Relaxed structures: InAs/In0.625Ga0.375As on In0.75Al0.25As(001)

Each layer is strained to the substrate's lattice, and an alloy is one quasirandom cell.

Bulk In0.625Ga0.375As, strained in its (001) plane (In0.625Ga0.375As), relaxed in r2SCAN+rVV10:
{"group": "Pm", "cell": {"a": 8.458, "b": 8.458, "c": 11.732, "beta": 90.0}, "sites": [["As", "1a", 0.2498, 0, 0.1872], ["As", "1a", 0.2619, 0, 0.683], ["As", "1a", 0.7371, 0, 0.6963], ["As", "1a", 0.7503, 0, 0.1926], ["As", "1b", 0.2493, 0.5, 0.6738], ["As", "1b", 0.2633, 0.5, 0.177], ["As", "1b", 0.7376, 0.5, 0.1822], ["As", "1b", 0.7496, 0.5, 0.6871], ["As", "2c", 0.5014, 0.2499, 0.4545], ["As", "2c", 0.5115, 0.2624, 0.9352], ["As", "2c", 0.9881, 0.2498, 0.9253], ["As", "2c", 0.9995, 0.2629, 0.4448], ["Ga", "1a", 0.5036, 0, 0.5687], ["Ga", "1b", 0.5031, 0.5, 0.5674], ["Ga", "1b", 0.505, 0.5, 0.0575], ["Ga", "1b", 0.9962, 0.5, 0.5659], ["Ga", "2c", 0.7455, 0.2542, 0.8083], ["In", "1a", 0.5043, 0, 0.0584], ["In", "1a", 0.9954, 0, 0.5669], ["In", "1a", 0.9957, 0, 0.0578], ["In", "1b", 0.9962, 0.5, 0.0572], ["In", "2c", 0.254, 0.2544, 0.8084], ["In", "2c", 0.2551, 0.2546, 0.3163], ["In", "2c", 0.7457, 0.2547, 0.3178]]}

A superlattice of the two layers (48 As, 7 Ga and 41 In atoms), relaxed in r2SCAN:
96
Lattice="8.4584 0 0 0 8.4584 0 0 0 36.2172" pbc="T T T"
In 0.013 0 0.823
In 4.219 0 0.877
In 0.014 4.229 0.871
In 4.219 4.229 0.882
As 2.102 0 2.407
As 6.36 0 2.383
As 2.113 4.229 2.427
As 6.349 4.229 2.401
In 6.35 2.11 3.939
In 6.35 6.349 3.939
In 2.112 2.109 3.957
In 2.112 6.349 3.957
As 4.236 2.112 5.486
As 8.455 2.114 5.494
As 4.236 6.346 5.486
As 8.455 6.345 5.494
In 4.233 0 7.031
In 8.458 0 7.034
In -0.001 4.229 7.034
In 4.233 4.229 7.029
As 2.116 0 8.57
As 6.345 0 8.574
As 2.116 4.229 8.574
As 6.346 4.229 8.578
In 2.113 2.112 10.115
In 6.349 2.112 10.117
In 2.113 6.347 10.115
In 6.349 6.347 10.117
As 0.001 2.103 11.666
As 4.231 2.111 11.651
As 4.231 6.347 11.651
As 0.001 6.355 11.666
In 0 0 13.234
In 4.232 0 13.195
In 0 4.229 13.19
In 4.231 4.229 13.184
As 2.118 4.229 14.72
As 6.342 4.229 14.727
As 2.137 0 14.759
As 6.324 0 14.765
In 2.138 2.132 16.28
In 6.322 2.132 16.29
In 2.138 6.326 16.28
In 6.322 6.326 16.29
As 0.006 2.111 17.787
As 0.006 6.347 17.787
As 4.224 2.206 17.87
As 4.224 6.253 17.87
In 0.01 0 19.325
In 4.22 0 19.322
In 0.01 4.229 19.315
Ga 4.221 4.229 19.282
As 2.233 4.229 20.745
As 6.227 4.229 20.706
As 6.344 0 20.84
As 2.116 0 20.878
In 6.301 2.157 22.309
In 6.301 6.301 22.309
In 2.16 2.156 22.36
In 2.16 6.302 22.36
As 8.435 2.224 23.82
As 8.435 6.234 23.82
As 4.257 2.113 23.941
As 4.257 6.345 23.941
In 8.41 0 25.247
Ga 8.416 4.229 25.233
Ga 4.267 0 25.274
Ga 4.262 4.229 25.252
As 2.108 4.229 26.485
As 2.214 0 26.598
As 6.338 4.229 26.652
As 6.233 0 26.767
In 2.149 2.155 28.064
Ga 6.304 2.154 28.063
In 2.149 6.303 28.064
Ga 6.304 6.304 28.063
As 8.355 2.116 29.422
As 8.355 6.343 29.422
As 4.329 2.228 29.547
As 4.329 6.231 29.547
In 4.275 0 30.968
In 8.409 0 30.96
Ga 4.28 4.229 30.991
In 8.418 4.229 30.963
As 2.111 0 32.442
As 2.211 4.229 32.358
As 6.345 0 32.548
As 6.254 4.229 32.46
In 2.137 2.138 33.958
In 6.327 2.139 34.036
In 2.137 6.321 33.958
In 6.327 6.32 34.036
As 0.024 2.138 35.516
As 0.024 6.32 35.516
As 4.209 2.118 35.559
As 4.209 6.341 35.559
